Relaxed crystal structures

FeCo3 (P-6m2), relaxed in r2SCAN:
{"group": "P-6m2", "cell": {"a": 2.473, "c": 8.316}, "sites": [["Co", "1a", 0, 0, 0], ["Co", "2h", "1/3", "2/3", 0.2421], ["Fe", "1b", 0, 0, 0.5]]}

FeRh3 (P-6m2), relaxed in r2SCAN:
{"group": "P-6m2", "cell": {"a": 2.693, "c": 8.57}, "sites": [["Rh", "1a", 0, 0, 0], ["Rh", "2h", "1/3", "2/3", 0.2587], ["Fe", "1b", 0, 0, 0.5]]}

FeIr3 (P-6m2), relaxed in r2SCAN:
{"group": "P-6m2", "cell": {"a": 2.714, "c": 8.646}, "sites": [["Ir", "1a", 0, 0, 0], ["Ir", "2h", "1/3", "2/3", 0.259], ["Fe", "1b", 0, 0, 0.5]]}

Co3Os (P-6m2), relaxed in r2SCAN:
{"group": "P-6m2", "cell": {"a": 2.602, "c": 8.03}, "sites": [["Co", "1a", 0, 0, 0], ["Co", "2h", "1/3", "2/3", 0.2423], ["Os", "1b", 0, 0, 0.5]]}

FePt3 (P-6m2), relaxed in r2SCAN:
{"group": "P-6m2", "cell": {"a": 2.728, "c": 9.123}, "sites": [["Pt", "1a", 0, 0, 0], ["Pt", "2h", "1/3", "2/3", 0.269], ["Fe", "1b", 0, 0, 0.5]]}

FeCo3 (P-6m2), relaxed in revTPSS:
{"group": "P-6m2", "cell": {"a": 2.458, "c": 8.108}, "sites": [["Co", "1a", 0, 0, 0], ["Co", "2h", "1/3", "2/3", 0.2443], ["Fe", "1b", 0, 0, 0.5]]}
